Relaxed point defects in Ga11O15N (P1)

Each is one defect in a periodic cell, named by the atoms that it adds and removes. Nearby atoms may have rearranged, and its site needn't be the most stable one. Unless it was free, the lattice is the bulk crystal's, which may come from another functional.

N in place of one Ga atom (Ga43N5O60, charge +1, atomic moments summing to 0.8 μB), loosely relaxed in r2SCAN:
108
Lattice="-5.5862 -5.8649 8.1673 -5.5415 5.9113 8.1714 -11.5974 0.0025 -0.0103" pbc="T T T"
O -11.641 0.098 2.07
O -5.846 0.173 2.078
Ga -13.045 1.526 2.15
O -8.743 0.176 2.24
O -2.936 0.167 2.236
Ga -10.225 1.522 2.164
Ga -7.272 1.541 2.201
Ga -4.394 1.519 2.182
Ga -11.621 -1.509 3.093
Ga -5.826 -1.478 3.101
O -10.054 -1.429 4.08
O -4.262 -1.416 4.093
O -13.197 1.497 4.134
O -13.161 -1.427 4.227
O -7.361 -1.438 4.245
O -10.108 1.498 4.2
O -7.4 1.45 4.155
O -4.301 1.459 4.194
Ga -8.801 -2.852 4.297
Ga -3.034 -2.844 4.311
Ga -8.817 -0.018 4.331
Ga -2.997 -0.016 4.318
Ga -8.801 2.964 4.295
Ga -3.016 2.962 4.303
Ga -11.683 1.522 5.307
Ga -5.867 1.465 5.306
O -14.367 3.056 6.148
O -8.436 3.053 6.12
O -14.329 -2.856 6.173
O -8.551 -2.897 6.178
Ga -12.984 -1.404 6.246
O -14.346 -0.01 6.171
O -8.531 -0.027 6.188
Ga -7.039 4.415 6.218
Ga -12.998 4.47 6.242
O -11.625 -2.823 6.302
Ga -7.185 -1.463 6.266
O -5.812 -0.057 6.309
O -11.618 0.005 6.318
O -11.63 3.076 6.301
O -5.844 -2.905 6.357
O -5.756 2.969 6.361
Ga -14.284 -4.363 7.207
Ga -8.492 -4.429 7.185
Ga -14.308 1.517 7.18
Ga -8.461 1.512 7.179
Ga -11.39 -5.829 8.161
Ga -17.134 -2.846 8.243
Ga -11.34 -2.775 8.174
Ga -17.15 0.005 8.176
Ga -11.351 0.071 8.212
O -9.999 1.571 8.231
Ga -11.328 3.082 8.218
O -6.991 4.474 8.225
O -12.817 4.56 8.225
Ga -17.114 5.903 8.161
O -7.02 -4.462 8.345
O -15.823 -4.403 8.3
O -10.065 -4.328 8.329
O -12.816 -1.415 8.252
O -10.076 -1.395 8.348
O -7.033 -1.422 8.274
O -6.994 1.442 8.348
O -15.829 1.476 8.297
O -12.827 1.548 8.293
Ga -17.116 3.036 8.25
O -15.843 4.492 8.345
O -10.049 4.563 8.31
O -12.759 -4.31 8.395
O -15.86 -1.396 8.392
Ga -8.524 4.49 9.325
Ga -14.311 -1.379 9.382
Ga -8.573 -1.39 9.372
Ga -14.323 4.489 9.354
O -11.4 0.263 10.114
N -17.223 -3.04 10.217
N -17.208 2.866 10.2
N -11.411 2.944 10.177
O -17.219 0.134 10.272
Ga -15.785 1.584 10.309
Ga -12.783 1.574 10.292
Ga -10.036 1.578 10.306
Ga -7.034 1.585 10.309
O -14.304 -2.994 10.424
O -8.53 -2.998 10.419
O -14.313 0.215 10.431
O -14.297 2.909 10.404
O -8.509 2.912 10.393
N -11.412 -2.927 10.491
O -8.524 0.188 10.455
Ga -17.182 -1.483 11.252
N -11.348 -2.124 11.552
O -10.196 -1.648 12.059
O -12.492 -1.668 12.196
O -15.544 -1.4 12.23
O -12.964 1.517 12.289
O -18.752 1.57 12.285
O -15.686 1.569 12.35
O -18.838 -1.398 12.363
Ga -14.435 0.12 12.448
O -9.863 1.53 12.353
Ga -8.506 0.138 12.457
Ga -11.442 1.513 13.438
Ga -17.248 1.591 13.438
O -19.932 0.029 14.312
O -14.006 -0.039 14.255
O -11.325 -0.019 14.444
O -17.22 0.062 14.447

Ga in place of one O atom (Ga45N4O59, charge +1), loosely relaxed in r2SCAN:
108
Lattice="-5.5862 -5.8649 8.1673 -5.5415 5.9113 8.1714 -11.5974 0.0025 -0.0103" pbc="T T T"
Ga -11.663 0.038 0.099
O -11.65 0.102 2.079
O -5.853 0.079 2.059
Ga -1.454 1.539 2.138
Ga -10.203 1.56 2.149
O -8.761 0.188 2.209
O -2.921 0.175 2.224
Ga -7.26 1.533 2.156
Ga -4.434 1.51 2.172
Ga -11.62 -1.514 3.101
Ga -5.834 -1.522 3.095
O -4.251 -1.462 4.058
O -10.051 -1.42 4.068
O -13.142 1.497 4.123
O -7.486 1.46 4.078
O -4.191 1.468 4.105
O -13.167 -1.461 4.225
O -7.374 -1.456 4.206
O -10.107 1.522 4.168
Ga -2.876 2.935 4.194
Ga -8.819 -2.858 4.301
Ga -3.034 -2.889 4.315
Ga -8.796 0.01 4.289
Ga -3.015 -0.035 4.301
Ga -8.757 2.999 4.283
Ga -11.63 1.471 5.265
Ga -5.854 1.621 5.332
O -14.318 -2.932 6.165
O -8.538 -2.847 6.169
Ga -12.967 -1.465 6.233
Ga -7.159 -1.432 6.216
O -5.805 -0.064 6.249
O -14.312 -0.033 6.151
O -8.553 -0.044 6.163
O -14.427 3.048 6.161
O -8.469 3.01 6.186
Ga -12.87 4.445 6.197
O -11.609 -2.868 6.342
O -5.824 -2.886 6.338
O -11.603 -0.043 6.275
O -11.657 2.973 6.334
Ga -4.491 4.175 6.291
Ga -7.322 4.51 6.339
Ga -14.319 -4.45 7.197
Ga -8.531 -4.345 7.206
Ga -14.279 1.448 7.203
Ga -8.466 1.454 7.177
Ga -11.335 0.004 8.148
Ga -5.524 0.023 8.104
Ga -17.113 -2.819 8.212
Ga -11.344 -2.85 8.249
O -12.804 -1.408 8.227
O -7.001 -1.388 8.232
Ga -11.329 3.021 8.244
Ga -5.627 3.061 8.243
O -12.789 4.462 8.199
Ga -11.338 5.901 8.172
O -12.823 -4.458 8.331
O -15.861 -4.403 8.273
O -10.057 -4.407 8.299
O -7.033 -4.43 8.329
O -15.847 -1.376 8.325
O -10.067 -1.401 8.342
O -12.784 1.443 8.333
O -15.813 1.497 8.278
O -10.007 1.472 8.286
O -6.963 1.506 8.305
O -10.065 4.479 8.319
O -7.076 4.529 8.287
O -15.776 4.59 8.333
Ga -14.326 -1.389 9.323
Ga -8.521 -1.393 9.298
Ga -14.259 4.507 9.376
Ga -8.59 4.484 9.401
N -17.221 -3.031 10.169
N -11.419 -3.041 10.209
O -17.205 0.139 10.218
N -11.402 2.841 10.203
N -17.199 2.879 10.182
O -11.391 0.095 10.272
Ga -9.994 1.545 10.328
Ga -18.598 1.568 10.311
Ga -15.78 1.582 10.294
Ga -12.815 1.552 10.326
O -14.311 -2.959 10.372
O -8.508 -2.95 10.385
O -14.302 0.201 10.395
O -8.501 0.167 10.417
O -14.284 2.901 10.389
O -8.496 2.865 10.411
Ga -17.138 -1.484 11.213
Ga -11.414 -1.522 11.285
O -15.601 -1.414 12.254
O -18.742 1.485 12.301
O -15.663 1.54 12.327
O -12.96 1.509 12.305
O -9.843 -1.455 12.447
O -18.707 -1.436 12.378
O -12.921 -1.4 12.449
Ga -14.374 0.035 12.444
Ga -8.486 0.026 12.416
O -9.845 1.484 12.352
Ga -11.431 1.549 13.438
Ga -17.208 1.568 13.438
O -20.025 -0.127 14.33
O -14.133 0.062 14.33
O -17.22 0.034 14.441
O -11.328 -0.042 14.469

Ga in place of one O atom (Ga45N4O59, charge +3), relaxed in r2SCAN:
108
Lattice="-5.5862 -5.8649 8.1673 -5.5415 5.9113 8.1714 -11.5974 0.0025 -0.0103" pbc="T T T"
O -5.888 0.095 2.018
O -11.663 0.084 2.116
O -8.758 0.149 2.236
O -2.978 0.167 2.247
Ga -10.28 1.538 2.161
Ga -7.305 1.528 2.155
Ga -4.448 1.536 2.168
Ga -1.49 1.531 2.164
Ga -11.676 -1.521 3.11
Ga -5.798 -1.534 3.053
O -4.281 -1.439 4.111
O -13.219 1.487 4.148
O -7.403 1.472 4.14
Ga -8.728 -2.927 4.215
O -7.356 -1.451 4.224
Ga -8.72 0.026 4.213
O -10.109 1.456 4.199
O -4.325 1.504 4.181
O -13.182 -1.443 4.283
O -10.077 -1.448 4.267
Ga -3.033 -0.003 4.301
Ga -8.855 3.017 4.34
Ga -3.022 3.021 4.341
Ga -3.048 -2.897 4.352
Ga -11.693 1.504 5.274
Ga -5.869 1.545 5.293
O -14.33 -2.933 6.213
O -8.672 -2.807 6.182
Ga -7.063 -1.453 6.2
O -8.667 -0.119 6.169
O -14.361 0.022 6.17
O -14.351 3.031 6.202
O -8.54 2.967 6.196
O -11.559 -2.799 6.341
Ga -10.113 -1.454 6.26
Ga -13.182 -1.442 6.304
O -11.561 -0.111 6.317
O -5.879 0.017 6.304
Ga -12.987 4.445 6.27
Ga -7.186 4.426 6.275
O -5.887 -2.924 6.352
O -11.639 2.976 6.362
O -5.835 3.011 6.373
Ga -8.525 -4.417 7.23
Ga -14.354 1.522 7.22
Ga -8.516 1.473 7.239
Ga -14.119 -4.405 7.401
O -10.145 -1.451 8.229
O -7.083 -1.421 8.204
Ga -5.61 0.014 8.205
Ga -11.324 2.987 8.247
Ga -11.212 5.803 8.168
Ga -17.112 5.899 8.156
O -15.859 -4.414 8.319
O -10.108 -4.397 8.287
O -7.042 -4.444 8.35
Ga -11.59 -2.962 8.318
Ga -17.159 -2.878 8.251
O -15.921 -1.394 8.328
O -12.901 -1.411 8.268
Ga -11.5 0.023 8.304
O -10.071 1.4 8.302
O -15.869 1.474 8.32
Ga -17.153 3.037 8.266
O -12.766 4.483 8.256
O -7 4.474 8.266
O -12.85 1.43 8.354
O -7.039 1.436 8.37
O -10.005 4.405 8.363
O -15.868 4.472 8.362
Ga -14.321 4.484 9.297
Ga -14.446 -1.401 9.399
Ga -8.57 -1.41 9.352
Ga -8.491 4.457 9.389
N -17.273 -3.03 10.213
N -11.478 -3.049 10.23
N -17.23 2.848 10.239
N -11.422 2.813 10.206
O -17.249 0.111 10.26
O -11.453 0.078 10.271
Ga -15.833 1.545 10.344
Ga -12.854 1.548 10.338
O -14.358 -3.001 10.433
O -8.572 -2.988 10.395
O -14.348 0.202 10.438
O -8.556 0.165 10.412
Ga -9.995 1.532 10.359
Ga -7.055 1.54 10.357
O -14.321 2.921 10.413
O -8.517 2.88 10.447
Ga -17.243 -1.498 11.282
Ga -11.433 -1.51 11.334
O -15.67 -1.416 12.271
O -9.852 -1.416 12.283
O -18.781 1.501 12.328
O -12.975 1.509 12.331
O -18.763 -1.419 12.434
O -12.981 -1.436 12.431
O -15.67 1.548 12.381
O -9.88 1.506 12.374
Ga -14.423 -0.002 12.506
Ga -8.607 0.01 12.578
Ga -17.261 1.516 13.441
Ga -11.426 1.481 13.469
O -19.88 0.029 14.423
O -14.133 0.001 14.365
O -17.192 0.037 14.507
O -11.406 -0.032 14.466

Ga in place of one O atom (Ga45N4O59, charge +5), loosely relaxed in r2SCAN:
108
Lattice="-5.5862 -5.8649 8.1673 -5.5415 5.9113 8.1714 -11.5974 0.0025 -0.0103" pbc="T T T"
Ga -0.061 -0.035 0.063
O -5.897 0.104 1.994
O -11.649 0.094 2.131
O -8.713 0.191 2.227
Ga -13.081 1.532 2.191
Ga -10.257 1.548 2.201
Ga -4.423 1.511 2.175
O -2.97 0.156 2.256
Ga -7.256 1.529 2.349
Ga -11.668 -1.521 3.11
Ga -5.802 -1.538 3.052
O -4.276 -1.441 4.091
Ga -8.731 -2.922 4.216
O -7.35 -1.443 4.222
Ga -8.717 0.027 4.233
O -13.224 1.474 4.167
O -10.095 1.463 4.22
O -7.387 1.476 4.227
O -4.331 1.491 4.18
Ga -3.025 -2.88 4.261
O -13.166 -1.46 4.298
O -10.071 -1.437 4.265
Ga -3.035 -0.012 4.323
Ga -8.876 3.034 4.39
Ga -3.032 3.001 4.357
Ga -11.693 1.519 5.283
Ga -5.831 1.547 5.353
O -14.337 -2.93 6.159
O -8.664 -2.794 6.184
Ga -7.029 -1.455 6.188
Ga -10.085 -1.416 6.238
O -8.641 -0.11 6.177
O -14.355 -0.013 6.187
O -14.35 3.01 6.207
O -8.526 2.984 6.226
Ga -13.146 -1.445 6.314
O -11.547 -0.104 6.322
O -5.833 -0.003 6.315
Ga -13.002 4.426 6.276
Ga -7.17 4.43 6.28
O -5.865 -2.946 6.361
O -11.557 -2.794 6.399
O -11.629 3.003 6.36
O -5.804 3.036 6.387
Ga -14.828 -4.477 6.887
Ga -8.509 -4.409 7.217
Ga -14.351 1.5 7.222
Ga -8.504 1.482 7.254
O -10.075 -1.395 8.229
O -7.06 -1.427 8.204
Ga -17.169 0.012 8.2
Ga -11.336 2.982 8.248
Ga -11.149 5.762 8.172
O -15.903 -4.414 8.33
O -10.106 -4.393 8.279
Ga -17.224 -2.852 8.292
Ga -11.347 -2.818 8.34
O -12.868 -1.461 8.27
O -15.909 -1.425 8.337
Ga -11.502 0.052 8.296
O -12.846 1.433 8.349
O -10.069 1.408 8.305
O -15.854 1.473 8.328
Ga -17.117 3.042 8.269
O -12.776 4.503 8.256
O -6.999 4.469 8.277
O -7.059 -4.431 8.38
O -7.017 1.425 8.367
O -9.982 4.376 8.353
O -15.866 4.513 8.378
Ga -14.318 4.489 9.311
Ga -14.428 -1.416 9.398
Ga -8.514 -1.417 9.372
Ga -8.483 4.454 9.394
N -11.483 -3.076 10.193
N -17.259 -3.04 10.237
N -11.428 2.815 10.204
N -17.214 2.853 10.238
O -17.238 0.105 10.262
O -11.452 0.075 10.258
Ga -18.624 1.546 10.329
Ga -10.004 1.539 10.345
Ga -12.862 1.55 10.332
O -14.321 -3.025 10.424
O -8.567 -3 10.392
O -14.342 0.194 10.438
O -8.544 0.167 10.403
Ga -15.825 1.54 10.351
O -14.319 2.926 10.422
O -8.508 2.867 10.427
Ga -17.226 -1.496 11.289
Ga -11.46 -1.508 11.316
O -9.866 -1.456 12.22
O -15.674 -1.405 12.301
O -18.782 1.497 12.32
O -12.991 1.506 12.321
O -18.753 -1.436 12.432
O -12.98 -1.442 12.435
Ga -8.596 -0.045 12.419
O -9.872 1.5 12.383
O -15.678 1.551 12.399
Ga -14.418 0.003 12.504
Ga -11.467 1.477 13.436
Ga -17.269 1.552 13.436
O -20.023 -0.11 14.294
O -14.136 0.001 14.369
O -11.4 0.004 14.501
O -17.383 0.175 14.627

Ga in place of one O atom (Ga45N4O59, charge -1), loosely relaxed in r2SCAN:
108
Lattice="-5.5862 -5.8649 8.1673 -5.5415 5.9113 8.1714 -11.5974 0.0025 -0.0103" pbc="T T T"
O -11.688 0.036 1.964
O -8.549 0.078 2.032
O -5.776 0.107 2.031
Ga -4.386 1.536 2.137
O -2.94 0.165 2.198
Ga -13.01 1.498 2.205
Ga -11.611 -1.495 3.084
Ga -5.821 -1.487 3.058
O -10.019 -1.449 4.017
O -4.27 -1.456 4.079
Ga -8.732 0.017 4.139
O -7.273 1.375 4.065
O -13.452 1.464 4.127
Ga -10.443 1.69 4.07
O -7.344 -1.454 4.203
O -13.171 -1.438 4.221
O -4.374 1.497 4.175
Ga -2.993 -2.869 4.295
Ga -8.806 -2.839 4.301
Ga -3.091 -0.014 4.329
Ga -3.068 2.998 4.331
Ga -8.937 3.217 4.548
Ga -5.9 1.488 5.292
Ga -12.056 1.523 5.499
O -8.537 0.017 6.091
O -14.335 -2.88 6.163
O -8.524 -2.841 6.174
Ga -12.988 -1.461 6.245
Ga -7.188 -1.419 6.227
O -14.389 -0.053 6.191
O -14.286 2.953 6.189
O -11.608 -2.856 6.307
O -5.832 -2.86 6.339
O -5.824 -0.034 6.314
O -5.767 2.996 6.346
Ga -12.94 4.453 6.255
Ga -7.077 4.468 6.253
O -11.712 -0.051 6.384
O -8.439 3.109 6.367
O -11.655 3.062 6.478
Ga -14.214 -4.408 7.163
Ga -8.454 -4.352 7.214
Ga -14.336 1.443 7.248
Ga -8.502 1.475 7.194
O -15.833 -4.433 8.168
Ga -17.161 -2.874 8.241
Ga -11.332 -2.845 8.215
O -12.81 -1.422 8.243
Ga -11.369 0.007 8.21
Ga -5.595 -0.006 8.195
Ga -17.133 3.016 8.245
O -12.763 4.508 8.234
O -6.966 4.487 8.238
Ga -17.115 5.87 8.154
O -12.718 -4.413 8.277
O -10.002 -4.38 8.268
O -10.056 -1.379 8.331
O -7.027 -1.444 8.265
O -15.86 1.454 8.312
O -10.028 1.47 8.312
Ga -11.301 3.072 8.292
O -15.835 4.446 8.302
O -10.025 4.507 8.347
O -6.963 -4.373 8.362
O -15.922 -1.41 8.36
O -12.833 1.428 8.368
O -7.014 1.423 8.355
Ga -14.347 -1.381 9.295
Ga -14.29 4.402 9.269
Ga -8.495 4.496 9.325
Ga -8.555 -1.412 9.36
Ga -15.558 -4.429 10.044
O -14.229 -3.035 10.063
N -11.36 -3.009 10.181
O -17.233 0.106 10.248
N -17.206 2.848 10.205
N -11.398 2.851 10.216
Ga -12.771 -4.278 10.32
N -17.122 -3.114 10.322
O -11.411 0.12 10.271
Ga -15.796 1.545 10.345
Ga -18.617 1.559 10.318
Ga -12.823 1.56 10.309
Ga -9.981 1.558 10.334
O -8.486 -2.986 10.391
O -14.305 0.202 10.381
O -8.515 0.188 10.423
O -14.289 2.869 10.369
O -8.49 2.902 10.395
Ga -17.162 -1.491 11.304
Ga -11.402 -1.503 11.27
O -9.835 -1.403 12.27
O -15.663 -1.124 12.306
O -18.751 1.51 12.299
O -12.931 1.543 12.298
O -15.638 1.594 12.349
O -18.738 -1.446 12.405
O -12.942 -1.409 12.421
O -9.842 1.526 12.355
Ga -8.553 0.003 12.477
Ga -14.314 0.125 12.497
Ga -17.203 1.546 13.434
Ga -11.406 1.559 13.453
O -19.891 -0.022 14.334
O -17.169 0.024 14.436
O -14.026 0.047 14.359
O -11.336 0.017 14.445
Ga -16.881 0.058 16.315

Ga in place of one O atom (Ga45N4O59, charge +2, atomic moments summing to 0.8 μB), loosely relaxed in r2SCAN:
108
Lattice="-5.5862 -5.8649 8.1673 -5.5415 5.9113 8.1714 -11.5974 0.0025 -0.0103" pbc="T T T"
Ga -0.076 0.033 0.105
O -11.65 0.084 2.07
O -5.849 0.087 2.057
Ga -1.452 1.533 2.142
O -8.754 0.177 2.216
O -2.935 0.174 2.233
Ga -10.202 1.549 2.151
Ga -7.255 1.534 2.151
Ga -4.432 1.518 2.16
Ga -11.627 -1.515 3.127
Ga -5.83 -1.517 3.089
O -4.258 -1.451 4.07
O -10.048 -1.418 4.074
O -13.154 1.49 4.124
O -7.425 1.483 4.102
O -4.225 1.496 4.135
O -13.176 -1.459 4.233
O -7.363 -1.445 4.215
O -10.086 1.515 4.173
Ga -2.873 2.942 4.188
Ga -8.82 -2.855 4.311
Ga -3.038 -2.882 4.319
Ga -8.79 0.004 4.298
Ga -3.024 -0.026 4.311
Ga -8.754 3.002 4.284
Ga -11.628 1.473 5.265
Ga -5.844 1.627 5.311
O -14.324 -2.931 6.168
O -8.526 -2.84 6.173
Ga -12.974 -1.461 6.236
Ga -7.146 -1.424 6.212
O -14.327 -0.029 6.159
O -8.541 -0.039 6.166
O -8.431 2.992 6.181
O -14.42 3.053 6.156
Ga -12.862 4.438 6.192
O -11.613 -2.866 6.34
O -5.815 -2.889 6.335
O -11.612 -0.038 6.275
O -5.809 0.005 6.26
O -11.641 2.978 6.329
Ga -4.435 4.223 6.258
Ga -7.35 4.525 6.323
Ga -14.317 -4.451 7.191
Ga -8.538 -4.336 7.203
Ga -14.277 1.452 7.208
Ga -8.472 1.451 7.194
Ga -17.118 0.025 8.116
Ga -11.341 0.006 8.149
Ga -17.113 -2.828 8.214
Ga -11.35 -2.847 8.244
O -12.808 -1.406 8.23
O -6.992 -1.389 8.221
Ga -11.327 3.024 8.241
O -12.804 4.465 8.194
Ga -11.337 5.905 8.166
O -12.826 -4.455 8.327
O -15.863 -4.431 8.27
O -10.059 -4.403 8.293
O -7.035 -4.442 8.325
O -15.85 -1.379 8.324
O -10.069 -1.399 8.34
O -12.787 1.448 8.335
O -15.823 1.517 8.28
O -10.012 1.474 8.286
O -6.964 1.506 8.322
Ga -17.223 3.026 8.292
O -15.823 4.526 8.269
O -10.056 4.485 8.306
O -7.048 4.486 8.258
Ga -14.328 -1.392 9.325
Ga -8.522 -1.401 9.286
Ga -14.278 4.495 9.36
Ga -8.587 4.479 9.396
N -17.218 -3.042 10.171
N -11.419 -3.035 10.206
O -17.201 0.134 10.222
N -11.401 2.848 10.197
N -17.202 2.87 10.217
O -11.396 0.104 10.266
Ga -9.995 1.549 10.324
Ga -18.606 1.56 10.322
Ga -15.777 1.574 10.318
Ga -12.815 1.56 10.324
O -14.309 -2.969 10.381
O -8.508 -2.964 10.381
O -14.304 0.201 10.398
O -8.5 0.165 10.408
O -14.292 2.905 10.388
O -8.498 2.871 10.411
Ga -17.134 -1.491 11.212
Ga -11.413 -1.507 11.27
O -15.601 -1.417 12.26
O -18.753 1.486 12.305
O -15.659 1.539 12.338
O -12.958 1.51 12.307
O -18.703 -1.438 12.374
O -9.831 -1.45 12.425
Ga -14.378 0.035 12.439
Ga -8.485 0.029 12.4
O -9.849 1.479 12.354
O -12.913 -1.398 12.453
Ga -11.429 1.545 13.433
Ga -17.213 1.57 13.438
O -20.056 -0.145 14.326
O -14.144 0.066 14.329
O -17.235 0.036 14.44
O -11.332 -0.077 14.464

Ga in place of one O atom (Ga45N4O59, charge +4, atomic moments summing to 0.6 μB), loosely relaxed in r2SCAN:
108
Lattice="-5.5862 -5.8649 8.1673 -5.5415 5.9113 8.1714 -11.5974 0.0025 -0.0103" pbc="T T T"
O -5.893 0.098 2.003
O -11.657 0.088 2.119
O -8.735 0.171 2.236
O -2.975 0.16 2.249
Ga -10.273 1.541 2.173
Ga -4.434 1.518 2.172
Ga -1.487 1.528 2.174
Ga -7.278 1.525 2.271
Ga -11.675 -1.519 3.108
Ga -5.801 -1.538 3.053
O -4.279 -1.439 4.1
Ga -8.724 -2.925 4.216
O -7.355 -1.446 4.222
Ga -8.723 0.024 4.228
O -13.222 1.48 4.152
O -10.104 1.458 4.207
O -7.396 1.471 4.187
O -4.329 1.497 4.179
Ga -3.042 -2.893 4.312
O -13.176 -1.452 4.291
O -10.077 -1.444 4.266
Ga -3.032 -0.008 4.31
Ga -3.027 3.012 4.343
Ga -8.871 3.024 4.362
Ga -11.697 1.512 5.276
Ga -5.848 1.543 5.326
O -14.35 -2.92 6.19
O -8.677 -2.8 6.184
Ga -7.051 -1.454 6.195
Ga -10.102 -1.435 6.243
O -8.658 -0.116 6.177
O -14.358 0.007 6.177
O -14.354 3.019 6.2
O -8.539 2.974 6.208
Ga -13.17 -1.444 6.309
O -11.554 -0.109 6.318
O -5.859 0.005 6.311
Ga -13.003 4.436 6.27
Ga -7.186 4.426 6.278
O -5.887 -2.932 6.355
O -11.558 -2.798 6.377
O -11.639 2.99 6.359
O -5.825 3.02 6.382
Ga -14.356 -4.445 7.225
Ga -8.516 -4.415 7.219
Ga -14.356 1.513 7.219
Ga -8.51 1.478 7.246
O -10.106 -1.421 8.227
O -7.072 -1.423 8.205
Ga -5.594 0.012 8.21
Ga -11.33 2.987 8.244
Ga -11.177 5.781 8.166
Ga -5.55 5.883 8.183
O -15.888 -4.417 8.319
O -10.109 -4.393 8.283
Ga -17.187 -2.864 8.263
Ga -11.433 -2.864 8.334
O -15.914 -1.405 8.334
O -12.88 -1.439 8.27
Ga -11.503 0.043 8.297
O -10.071 1.404 8.302
O -15.864 1.473 8.324
Ga -17.139 3.039 8.269
O -12.771 4.501 8.253
O -6.999 4.47 8.271
O -7.05 -4.44 8.359
O -12.851 1.432 8.35
O -7.031 1.43 8.371
O -9.992 4.391 8.357
O -15.865 4.487 8.373
Ga -14.317 4.488 9.307
Ga -14.436 -1.409 9.399
Ga -8.535 -1.411 9.368
Ga -8.485 4.453 9.392
N -11.481 -3.066 10.212
N -17.268 -3.033 10.22
N -11.428 2.816 10.2
N -17.224 2.85 10.24
O -17.246 0.109 10.263
O -11.455 0.075 10.261
Ga -18.641 1.544 10.342
Ga -15.83 1.544 10.345
Ga -12.857 1.549 10.337
O -14.338 -3.018 10.424
O -8.573 -2.996 10.392
O -14.344 0.199 10.437
O -8.551 0.167 10.415
Ga -10.002 1.538 10.351
O -14.319 2.924 10.419
O -8.514 2.873 10.438
Ga -17.238 -1.498 11.283
Ga -11.449 -1.507 11.326
O -15.673 -1.41 12.28
O -9.863 -1.436 12.252
O -18.781 1.503 12.33
O -12.978 1.507 12.329
O -18.764 -1.425 12.431
O -12.985 -1.444 12.429
O -9.88 1.505 12.365
O -15.669 1.55 12.385
Ga -14.417 0 12.503
Ga -8.61 -0.01 12.505
Ga -17.254 1.537 13.431
Ga -11.429 1.478 13.46
O -19.964 -0.036 14.367
O -14.148 -0.004 14.367
O -11.418 -0.025 14.475
O -17.282 0.103 14.556

Ga in place of one N atom (Ga45N3O60, charge +4), loosely relaxed in r2SCAN:
108
Lattice="-5.5862 -5.8649 8.1673 -5.5415 5.9113 8.1714 -11.5974 0.0025 -0.0103" pbc="T T T"
O -11.663 0.084 2.027
O -5.82 0.158 2.013
Ga -7.299 1.45 2.083
Ga -10.219 1.513 2.12
Ga -13.018 1.553 2.15
O -8.747 0.147 2.15
O -2.949 0.249 2.256
Ga -11.617 -1.533 3.054
Ga -5.847 -1.53 3.053
O -4.222 -1.429 3.939
O -10.048 -1.444 4.014
O -7.338 1.478 4.042
O -13.153 1.505 4.127
O -10.045 1.501 4.128
O -4.294 1.526 4.137
Ga -8.832 -2.879 4.25
O -13.181 -1.435 4.155
O -7.357 -1.447 4.174
Ga -8.673 2.998 4.217
Ga -3.005 -2.896 4.296
Ga -8.823 -0.037 4.256
Ga -2.998 0.006 4.298
Ga -14.491 2.989 4.289
Ga -5.85 1.387 5.221
Ga -11.602 1.515 5.26
O -14.315 -2.864 6.141
O -11.594 -2.866 6.127
O -8.555 -2.83 6.13
Ga -12.967 -1.424 6.146
O -8.521 -0.078 6.11
O -14.329 -0.029 6.136
O -8.576 2.858 6.124
Ga -7.155 -1.458 6.195
O -11.579 -0.037 6.248
O -14.309 3.04 6.157
Ga -12.93 4.447 6.212
O -5.82 -2.859 6.326
O -5.787 -0.076 6.26
O -5.736 2.894 6.304
O -11.552 3.04 6.32
Ga -8.616 4.437 6.967
Ga -14.31 -4.391 7.15
Ga -8.473 -4.278 7.2
Ga -8.476 1.346 7.209
Ga -14.3 1.491 7.157
Ga -11.318 -2.889 7.936
Ga -17.108 -0.007 8.135
Ga -11.363 0.007 8.125
Ga -17.097 -2.851 8.212
O -12.748 -1.486 8.192
O -7.003 -1.423 8.206
Ga -11.396 2.973 8.212
Ga -5.605 3.005 8.237
O -15.935 4.476 8.246
O -12.779 4.512 8.224
Ga -5.599 5.9 8.178
O -15.83 -4.425 8.26
O -7.012 -4.434 8.33
O -12.729 -4.321 8.314
O -10.059 -4.34 8.309
O -15.833 -1.41 8.301
O -12.789 1.446 8.283
O -10.013 1.441 8.269
O -6.976 1.421 8.309
O -15.827 1.479 8.252
O -9.931 4.504 8.323
O -7.187 4.461 8.261
O -10.141 -1.502 8.515
Ga -14.303 -1.41 9.273
Ga -8.472 -1.409 9.323
Ga -14.385 4.458 9.254
Ga -8.508 4.477 9.661
N -11.38 2.851 10.145
N -17.188 -3.029 10.18
O -17.176 0.098 10.222
O -11.414 0.085 10.168
N -17.216 2.843 10.165
Ga -10.01 -4.275 10.321
O -14.214 -3.002 10.341
O -14.264 0.174 10.341
Ga -18.588 1.513 10.297
Ga -9.997 1.508 10.304
Ga -15.773 1.558 10.266
Ga -12.815 1.555 10.264
O -14.288 2.892 10.323
O -8.531 -2.972 10.413
O -8.506 0.148 10.406
O -8.492 2.809 10.43
Ga -11.318 -1.748 10.743
Ga -17.099 -1.497 11.252
O -9.9 -1.448 12.242
O -12.739 -1.468 12.282
O -15.497 -1.426 12.251
O -18.734 1.48 12.268
O -15.611 1.491 12.268
O -12.935 1.524 12.258
O -9.844 1.498 12.322
O -18.698 -1.423 12.365
Ga -14.245 0.011 12.358
Ga -8.496 0.028 12.44
Ga -17.175 1.474 13.338
Ga -11.41 1.638 13.374
Ga -11.274 -1.434 13.523
O -19.885 -0.014 14.31
O -14.181 0.143 14.277
O -17.135 0 14.446
O -11.325 0.117 14.431
Ga -16.94 0.057 16.317
